Relaxed structures: Bi(0001) on AlF3(11−20) (rhombohedral trifluoride structure)

The metal film is strained to fit the substrate, and the learned potential PET-MAD placed it. DFT then relaxed the substrate's upper half and the film's two nearest planes, with the rest of the film rigid.

The strained film alone (48 Bi atoms), relaxed in r2SCAN+rVV10:
48
Lattice="-7.2175 -4.9942 0 6.0825 -14.9825 0 0 0 33.42" pbc="T T F"
Bi -0.364 -15.925 17.411
Bi 3.234 -13.432 17.41
Bi -0.939 -11.485 17.389
Bi 2.66 -8.996 17.387
Bi -5.174 -9.618 17.489
Bi -1.589 -7.111 17.528
Bi -5.805 -5.294 17.502
Bi -2.216 -2.834 17.535
Bi 0.634 -13.563 19.018
Bi -3.515 -11.686 19.044
Bi 4.247 -11.068 19.015
Bi 1.244 -17.916 19.123
Bi 4.872 -15.425 19.088
Bi 0.094 -9.184 19.053
Bi -4.179 -7.304 19.156
Bi -0.528 -4.81 19.16
Bi -1.281 -18.006 21.599
Bi 2.328 -15.508 21.599
Bi -1.899 -13.636 21.599
Bi 1.709 -11.139 21.599
Bi -2.518 -9.266 21.599
Bi 1.091 -6.769 21.599
Bi -3.136 -4.896 21.599
Bi 0.473 -2.399 21.599
Bi -0.284 -15.717 23.212
Bi 3.325 -13.22 23.212
Bi -0.903 -11.347 23.212
Bi -5.13 -9.474 23.212
Bi 2.706 -8.85 23.212
Bi -1.521 -6.977 23.212
Bi -5.748 -5.104 23.212
Bi -2.139 -2.607 23.212
Bi 1.331 -17.797 25.61
Bi 4.94 -15.3 25.61
Bi 0.713 -13.428 25.61
Bi -3.515 -11.555 25.61
Bi 4.321 -10.931 25.61
Bi 0.094 -9.058 25.61
Bi -4.133 -7.185 25.61
Bi -0.524 -4.688 25.61
Bi -1.281 -18.006 27.223
Bi 2.328 -15.508 27.223
Bi -1.899 -13.636 27.223
Bi 1.709 -11.139 27.223
Bi -2.518 -9.266 27.223
Bi 1.091 -6.769 27.223
Bi -3.136 -4.896 27.223
Bi 0.473 -2.399 27.223

The substrate's slab alone (32 Al and 96 F atoms), relaxed in r2SCAN+rVV10:
128
Lattice="-7.2175 -4.9942 0 6.0825 -14.9825 0 0 0 33.42" pbc="T T F"
F -0.384 -15.855 5.5
F 2.146 -14.11 5.5
F -0.1 -10.86 5.5
F -4.503 -9.116 5.5
F 2.43 -9.116 5.5
F -6.75 -5.866 5.5
F 0.184 -5.866 5.5
F -4.22 -4.122 5.5
F -2.585 -14.982 6.392
F 4.348 -14.982 6.392
F -2.302 -9.988 6.392
F -2.018 -4.994 6.392
Al -0.839 -15.04 6.851
Al 2.602 -14.925 6.85
Al -0.555 -10.045 6.851
Al -4.048 -9.931 6.85
Al 2.885 -9.931 6.85
Al -0.271 -5.051 6.851
Al -3.765 -4.937 6.85
Al 0.013 -0.057 6.851
F 0.882 -14.983 7.477
F 1.165 -9.989 7.477
F -5.485 -4.995 7.477
F 1.449 -4.995 7.477
F -1.343 -18.446 7.646
F 2.823 -16.513 7.646
F -1.059 -13.452 7.646
F -3.827 -11.519 7.646
F 3.107 -11.519 7.646
F -0.776 -8.458 7.646
F -3.543 -6.525 7.646
F -0.492 -3.464 7.646
F -1.285 -16.013 8.249
F 3.048 -13.951 8.248
F -1.001 -11.019 8.249
F -3.602 -8.957 8.248
F 3.332 -8.957 8.248
F -0.717 -6.025 8.249
F -3.318 -3.963 8.248
F -0.434 -1.031 8.249
F 0.74 -17.479 8.707
F 1.024 -12.485 8.707
F -5.626 -7.491 8.707
F 1.307 -7.491 8.707
Al -0.987 -17.507 9.167
Al 2.467 -17.452 9.167
Al -4.183 -12.458 9.167
Al -0.703 -12.513 9.167
Al 2.751 -12.458 9.167
Al -3.899 -7.463 9.167
Al -0.419 -7.519 9.167
Al -0.136 -2.525 9.167
F -2.443 -12.485 9.636
F 4.491 -12.486 9.636
F -2.159 -7.491 9.636
F -1.876 -2.497 9.636
F -0.728 -18.981 10.129
F 2.208 -15.978 10.129
F -0.444 -13.987 10.129
F -4.442 -10.984 10.129
F 2.492 -10.984 10.129
F -0.16 -8.992 10.129
F -4.158 -5.99 10.129
F 0.124 -3.998 10.129
F -0.61 -16.51 10.637
F 2.374 -13.454 10.637
F -0.327 -11.516 10.637
F -4.276 -8.46 10.637
F 2.658 -8.46 10.637
F -0.043 -6.522 10.637
F -3.992 -3.466 10.637
F 0.241 -1.528 10.637
F -2.585 -14.983 11.107
F 4.349 -14.983 11.107
F -2.301 -9.989 11.107
F -2.018 -4.995 11.107
Al -0.847 -15.014 11.578
Al 2.611 -14.951 11.578
Al -4.039 -9.957 11.578
Al -0.564 -10.02 11.578
Al 2.895 -9.957 11.578
Al -3.755 -4.962 11.578
Al -0.28 -5.026 11.578
Al 0.004 -0.032 11.578
F 0.882 -14.982 12.027
F 1.166 -9.988 12.027
F -5.484 -4.994 12.027
F 1.449 -4.994 12.027
F -1.428 -18.514 12.497
F 2.907 -16.445 12.498
F -1.144 -13.52 12.497
F -3.743 -11.451 12.498
F 3.191 -11.451 12.498
F -0.86 -8.526 12.497
F -3.459 -6.456 12.498
F -0.577 -3.532 12.497
F -1.2 -15.948 13.104
F 2.964 -14.018 13.105
F -0.916 -10.953 13.104
F -3.686 -9.024 13.104
F 3.248 -9.024 13.105
F -0.633 -5.959 13.104
F -3.402 -4.029 13.105
F -0.349 -0.965 13.104
F 0.74 -17.48 13.265
F 1.024 -12.485 13.265
F -5.626 -7.491 13.265
F 1.308 -7.491 13.265
Al -0.98 -17.539 13.893
Al 2.46 -17.421 13.894
Al -0.696 -12.545 13.893
Al -4.19 -12.427 13.894
Al 2.744 -12.427 13.894
Al -0.412 -7.551 13.893
Al -3.906 -7.433 13.894
Al -0.128 -2.556 13.893
F -2.443 -12.485 14.355
F 4.491 -12.485 14.355
F -2.159 -7.491 14.355
F -1.875 -2.497 14.355
F -0.523 -18.364 15.238
F 2.002 -16.6 15.241
F -0.239 -13.37 15.238
F 2.286 -11.606 15.241
F 0.045 -8.376 15.238
F -4.364 -6.611 15.241
F 2.57 -6.611 15.241
F 0.328 -3.382 15.238

The strained film alone (48 Bi atoms), relaxed in r2SCAN+rVV10:
48
Lattice="-7.2175 -4.9942 0 6.0825 -14.9825 0 0 0 33.42" pbc="T T F"
Bi -0.431 -15.908 16.457
Bi 3.178 -13.411 16.457
Bi -1.05 -11.538 16.457
Bi -5.277 -9.665 16.457
Bi 2.559 -9.041 16.457
Bi -1.668 -7.168 16.457
Bi -5.895 -5.295 16.457
Bi -2.287 -2.798 16.457
Bi 1.201 -17.94 18.087
Bi 4.81 -15.443 18.087
Bi 0.583 -13.57 18.087
Bi -3.644 -11.697 18.087
Bi 4.192 -11.073 18.087
Bi -0.036 -9.2 18.087
Bi -4.263 -7.328 18.087
Bi -0.654 -4.83 18.087
Bi -1.366 -18.005 20.634
Bi 2.242 -15.508 20.634
Bi -1.985 -13.635 20.634
Bi 1.624 -11.138 20.634
Bi -2.603 -9.265 20.634
Bi 1.005 -6.768 20.634
Bi -3.222 -4.895 20.634
Bi 0.387 -2.398 20.634
Bi -0.37 -15.716 22.247
Bi 3.239 -13.219 22.247
Bi -0.988 -11.346 22.247
Bi -5.215 -9.473 22.247
Bi 2.621 -8.849 22.247
Bi -1.607 -6.976 22.247
Bi -5.834 -5.103 22.247
Bi -2.225 -2.606 22.247
Bi 1.246 -17.797 24.645
Bi 4.854 -15.3 24.645
Bi 0.627 -13.427 24.645
Bi -3.6 -11.554 24.645
Bi 4.236 -10.93 24.645
Bi 0.009 -9.057 24.645
Bi -4.218 -7.184 24.645
Bi -0.61 -4.687 24.645
Bi -1.366 -18.005 26.258
Bi 2.242 -15.508 26.258
Bi -1.985 -13.635 26.258
Bi 1.624 -11.138 26.258
Bi -2.603 -9.265 26.258
Bi 1.005 -6.768 26.258
Bi -3.222 -4.895 26.258
Bi 0.387 -2.398 26.258
